Relaxed surfaces of TaNiAs (Pnma)

Miller indices refer to the conventional cell with roughly a = 6.3 Å, b = 3.7 Å, c = 7.3 Å. A slab's termination, or an adsorbate's site, needn't be the most stable one. Unless it was free, the lattice is the bulk crystal's, which may come from another functional.

A (112) slab (20 As, 20 Ni and 20 Ta atoms), relaxed in r2SCAN:
60
Lattice="7.2893 0 0 -3.6051 9.6576 0 0 0 25.6954" pbc="T T F"
As 2.039 1.982 7.419
As -0.882 4.36 7.409
Ni 0.412 6.25 7.757
Ni -2.351 9.401 7.957
Ta 4.001 3.617 8.088
As 2.666 5.889 8.066
As -0.275 8.4 8.139
Ta 2.358 8.526 8.186
Ni 4.183 0.927 8.254
Ta -0.492 1.775 8.401
Ta -2.167 6.571 8.444
Ni 1.309 3.977 8.628
Ni -1.231 4.361 9.828
As -3.296 9.449 10.005
As 4.849 2.321 10.094
Ta 2.214 1.755 10.151
Ta 0.618 6.508 10.269
Ni 3.214 7.199 10.328
Ni -1.156 8.597 10.493
Ta 3.323 4.516 10.604
Ta 1.376 9.345 10.577
As 0.755 3.884 10.906
As -1.948 6.339 10.97
Ni -0.368 1.824 11.092
Ni 4.095 2.339 12.255
As 2.957 0.298 12.361
As 2.092 7.447 12.351
Ta -3.224 9.3 12.634
Ta -1.262 4.403 12.723
Ni 1.37 5.244 12.732
Ni 4.157 6.492 12.964
Ta -0.501 7.332 12.972
Ta 1.461 2.435 13.061
As 6.175 1.78 13.335
As 3.434 4.289 13.344
Ni 1.432 9.396 13.441
Ni 2.21 0.255 14.604
As 0.185 5.397 14.726
As -2.518 7.852 14.789
Ta 4.15 2.391 15.119
Ta 2.203 7.219 15.092
Ni -0.607 3.139 15.202
Ni 2.313 4.536 15.367
Ta 4.908 5.228 15.426
Ta 6.917 0.323 15.544
As 0.677 9.414 15.601
As 1.533 2.286 15.69
Ni -0.532 7.374 15.867
Ni 4.218 7.759 17.068
Ta 2.334 0.303 17.295
Ta 0.404 5.164 17.251
Ni 4.948 1.151 17.442
Ta 3.168 3.21 17.509
As 5.802 3.335 17.556
As 2.86 5.846 17.629
Ta 1.526 8.118 17.607
Ni 0.588 2.335 17.738
Ni 5.114 5.485 17.939
As 7.092 0.096 18.277
As -0.881 7.375 18.287

A (111) slab (16 As, 16 Ni and 16 Ta atoms), relaxed in r2SCAN:
48
Lattice="7.2893 0 0 1.8421 7.9477 0 0 0 26.5546" pbc="T T F"
As 0.835 2.176 7.838
As 4.854 4.721 7.872
Ni 5.663 6.754 8.157
Ni 5.919 2.745 8.308
Ta 7.6 4.693 8.388
As 4.571 0.94 8.454
Ta 3.073 3.181 8.946
As 2.064 6.553 9.118
Ta 2.095 0.493 9.311
Ni 6.763 0.951 9.811
Ni 4.246 5.802 10.167
Ta 6.876 6.71 10.232
Ta 6.221 3.839 10.617
Ni 1.562 4.664 10.597
Ni 4.316 1.603 10.815
As 3.633 3.844 11.361
Ta 1.541 2.082 11.476
As 4.863 7.739 11.641
Ta 2.278 7.165 11.854
As 6.28 1.454 12.056
As 7.567 5.329 12.41
Ni 6.959 7.533 12.871
Ta 4.978 5.462 12.971
Ni 2.364 4.629 13.184
Ni 6.767 3.319 13.37
Ta 4.154 2.486 13.583
Ni 2.172 0.415 13.684
As 1.564 2.619 14.144
As 2.851 6.494 14.498
Ta 6.854 0.783 14.7
As 4.268 0.209 14.913
Ta 7.591 5.866 15.078
As 5.498 4.104 15.194
Ni 4.816 6.344 15.739
Ta 2.91 4.108 15.938
Ni 7.569 3.283 15.958
Ta 2.255 1.237 16.323
Ni 4.885 2.146 16.387
Ni 2.368 6.997 16.744
Ta 7.037 7.455 17.244
As 7.068 1.395 17.436
Ta 6.059 4.767 17.609
As 4.561 7.008 18.101
Ta 1.531 3.255 18.166
Ni 3.213 5.203 18.247
Ni 3.469 1.194 18.398
As 4.278 3.227 18.682
As 8.296 5.772 18.716

A (210) slab (20 As, 20 Ni and 20 Ta atoms), relaxed in r2SCAN:
60
Lattice="7.2891 0 0 0 9.6652 0 0 0 26.0686" pbc="T T F"
As 2.728 2.484 7.33
As 0.917 7.316 7.33
Ta 1.332 4.73 8.055
Ta 2.313 9.563 8.055
Ni 0.543 2.004 8.19
Ni 3.101 6.836 8.19
Ni 4.082 4.146 8.432
Ni 6.852 8.978 8.432
As 6.313 3.663 8.617
As 4.62 8.495 8.617
Ta 4.77 1.472 8.854
Ta 6.164 6.305 8.854
As 0.795 0.514 9.942
As 2.85 5.346 9.942
Ta 2.465 2.628 10.114
Ta 1.18 7.461 10.114
Ni 0.472 4.715 10.503
Ni 3.172 9.547 10.503
Ni 6.719 2.226 10.774
Ni 4.215 7.059 10.774
Ta 4.869 4.218 11.146
Ta 6.064 9.05 11.146
As 4.55 1.566 11.43
As 6.384 6.399 11.43
As 0.916 3.282 12.254
As 2.729 8.115 12.254
Ta 1.136 0.629 12.556
Ta 2.509 5.461 12.556
Ni 3.12 2.732 12.851
Ni 0.524 7.565 12.851
Ni 4.169 0.047 13.217
Ni 6.765 4.879 13.217
Ta 6.153 2.15 13.513
Ta 4.781 6.982 13.513
As 4.561 4.329 13.815
As 6.373 9.161 13.815
As 2.739 1.213 14.638
As 0.906 6.045 14.638
Ta 1.225 3.393 14.922
Ta 2.42 8.226 14.922
Ni 0.571 0.553 15.294
Ni 3.074 5.385 15.294
Ni 4.117 2.896 15.566
Ni 6.817 7.729 15.566
Ta 4.825 0.15 15.955
Ta 6.109 4.983 15.955
As 6.494 2.265 16.127
As 4.439 7.098 16.127
Ta 2.519 1.306 17.214
Ta 1.125 6.139 17.214
As 2.669 3.948 17.451
As 0.976 8.781 17.451
Ni 0.437 3.465 17.637
Ni 3.207 8.298 17.637
Ni 6.746 0.775 17.878
Ni 4.188 5.608 17.878
Ta 4.976 2.881 18.014
Ta 5.957 7.713 18.014
As 4.562 0.295 18.738
As 6.372 5.127 18.738

A (100) slab (16 As, 16 Ni and 16 Ta atoms), relaxed in r2SCAN:
48
Lattice="7.2891 0 0 0 7.3288 0 0 0 27.3129" pbc="T T F"
As 7.072 0.91 7.172
Ta 5.169 2.396 8.131
Ta 5.17 6.742 8.107
Ni 0.46 2.648 8.564
As 6.436 4.574 8.601
Ni 0.463 6.497 8.556
As 2.717 6.344 8.848
As 2.715 2.804 8.864
Ni 4.132 4.576 9.546
Ni 4.008 0.906 9.692
Ta 1.116 0.908 10.254
Ta 1.229 4.573 10.336
Ta 6.056 6.436 10.645
Ta 6.06 2.719 10.664
Ni 3.12 6.403 11.333
Ni 3.122 2.743 11.365
As 4.584 4.582 11.83
As 4.558 0.905 11.93
As 0.937 2.724 12.238
As 0.925 6.42 12.232
Ni 6.786 0.908 12.703
Ni 6.812 4.576 12.694
Ta 2.474 0.873 13.492
Ta 2.499 4.606 13.455
Ta 4.809 2.777 13.768
Ta 4.784 6.374 13.806
Ni 0.497 2.742 14.558
Ni 0.471 6.404 14.566
As 6.346 0.926 15.022
As 6.358 4.559 15.028
As 2.725 2.745 15.331
As 2.699 6.397 15.43
Ni 4.16 0.908 15.895
Ni 4.163 4.577 15.928
Ta 1.222 0.931 16.597
Ta 1.227 4.543 16.615
Ta 6.054 6.406 16.925
Ta 6.167 2.742 17.007
Ni 3.275 2.745 17.569
Ni 3.15 6.403 17.715
As 4.568 0.847 18.396
As 4.566 4.635 18.413
Ni 6.822 1.002 18.696
Ni 6.819 4.483 18.705
As 0.847 6.405 18.659
Ta 2.113 1.255 19.13
Ta 2.112 4.237 19.153
As 0.211 2.741 20.089

A (110) slab (16 As, 16 Ni and 16 Ta atoms), relaxed in r2SCAN:
48
Lattice="7.2891 0 0 0 7.2893 0 0 0 27.848" pbc="T T F"
As 2.719 4.015 7.551
As 6.223 5.295 7.646
Ni 0.354 3.547 8.57
Ta 1.248 5.92 8.668
Ta 5.027 3.192 8.758
As 0.799 1.213 8.853
Ni 4.179 5.49 8.89
Ni 3.008 0.565 9.408
Ta 6.128 6.853 9.958
Ta 2.465 3.204 10.072
Ni 6.714 2.271 10.472
As 2.846 5.809 10.696
As 4.519 1.536 10.821
Ni 0.449 4.863 10.913
Ta 4.854 4.172 11.427
Ta 1.165 0.339 11.574
As 0.872 2.939 12.209
Ni 4.257 6.864 12.183
As 6.454 6.116 12.46
Ni 3.122 2.231 12.591
Ta 6.107 1.458 13.071
Ta 2.432 4.922 13.162
Ni 6.725 4.123 13.656
As 2.76 0.242 13.827
As 4.529 3.442 14.021
Ni 0.564 6.85 14.192
Ta 4.857 6.051 14.686
Ta 1.182 2.227 14.777
Ni 4.167 1.454 15.257
As 0.835 4.858 15.388
As 6.417 0.745 15.639
Ni 3.032 4.109 15.665
Ta 6.125 3.345 16.273
Ta 2.435 6.801 16.421
Ni 6.84 6.111 16.935
As 2.77 2.148 17.027
As 4.443 5.165 17.151
Ni 0.575 1.413 17.376
Ta 4.824 0.48 17.776
Ta 1.161 4.12 17.89
Ni 4.281 3.119 18.44
As 6.49 2.472 18.995
Ni 3.11 5.484 18.958
Ta 2.263 0.492 19.09
Ta 6.041 5.053 19.18
Ni 6.935 0.138 19.278
As 1.066 5.679 20.202
As 4.57 6.958 20.297
